Relaxed crystal structures

LaNi2BiAs (P4/nmm), relaxed in r2SCAN:
{"group": "P4/nmm", "origin": 2, "cell": {"a": 4.463, "c": 9.816}, "sites": [["La", "2c", 0.25, 0.25, 0.2664], ["Ni", "2a", 0.75, 0.25, 0], ["Ni", "2c", 0.25, 0.25, 0.5924], ["Bi", "2c", 0.25, 0.25, 0.8641], ["As", "2b", 0.75, 0.25, 0.5]]}

LaNi5 (F-43m), relaxed in r2SCAN:
{"group": "F-43m", "cell": {"a": 6.949}, "sites": [["La", "4a", 0, 0, 0], ["Ni", "4c", 0.25, 0.25, 0.25], ["Ni", "16e", 0.6224, 0.6224, 0.6224]]}

LaNi8 (R-3m), relaxed in r2SCAN:
{"group": "R-3m", "cell": {"a": 4.845, "c": 34.729}, "sites": [["La", "6c", 0, 0, 0.0591], ["Ni", "6c", 0, 0, 0.1569], ["Ni", "3b", 0, 0, 0.5], ["Ni", "6c", 0, 0, 0.2767], ["Ni", "6c", 0, 0, 0.3908], ["Ni", "9e", 0.5, 0, 0], ["Ni", "18h", 0.5034, 0.4966, 0.1156]]}

Ni9Bi (I4/mmm), relaxed in r2SCAN:
{"group": "I4/mmm", "cell": {"a": 3.487, "c": 42.24}, "sites": [["Ni", "4c", 0, 0.5, 0], ["Ni", "4e", 0, 0, 0.041], ["Ni", "4e", 0, 0, 0.4589], ["Ni", "8g", 0, 0.5, 0.0821], ["Ni", "4e", 0, 0, 0.1231], ["Ni", "4e", 0, 0, 0.377], ["Ni", "8g", 0, 0.5, 0.1638], ["Bi", "4e", 0, 0, 0.2113]]}

Ni9Bi (P-3), relaxed in r2SCAN:
{"group": "P-3", "cell": {"a": 4.246, "c": 16.66}, "sites": [["Ni", "6g", 0.6666, -0.0001, 0.0604], ["Ni", "2c", 0, 0, 0.1809], ["Ni", "2d", "1/3", "2/3", 0.1812], ["Ni", "2d", "1/3", "2/3", 0.819], ["Ni", "6g", 0.3332, 0.0045, 0.3013], ["Bi", "2d", "1/3", "2/3", 0.4334]]}

Ni9Bi (P4/mmm), relaxed in r2SCAN:
{"group": "P4/mmm", "cell": {"a": 3.482, "c": 21.879}, "sites": [["Ni", "2f", 0, 0.5, 0], ["Ni", "2g", 0, 0, 0.0792], ["Ni", "2h", 0.5, 0.5, 0.0795], ["Ni", "4i", 0, 0.5, 0.1588], ["Ni", "2g", 0, 0, 0.2382], ["Ni", "2h", 0.5, 0.5, 0.2378], ["Ni", "4i", 0, 0.5, 0.3167], ["Bi", "2g", 0, 0, 0.4089]]}

Ni9Bi (C2/m), relaxed in r2SCAN:
{"group": "C2/m", "cell": {"a": 7.736, "b": 3.512, "c": 18.81, "beta": 90.75}, "sites": [["Ni", "4i", 0.3506, 0, 0.0206], ["Ni", "4i", 0.0515, 0, 0.062], ["Ni", "4i", 0.7522, 0, 0.103], ["Ni", "4i", 0.4534, 0, 0.1443], ["Ni", "4i", 0.1552, 0, 0.1856], ["Ni", "4i", 0.8562, 0, 0.2263], ["Ni", "4i", 0.5574, 0, 0.2676], ["Ni", "4i", 0.2613, 0, 0.3092], ["Ni", "4i", 0.9584, 0, 0.3489], ["Bi", "4i", 0.6574, 0, 0.4159]]}
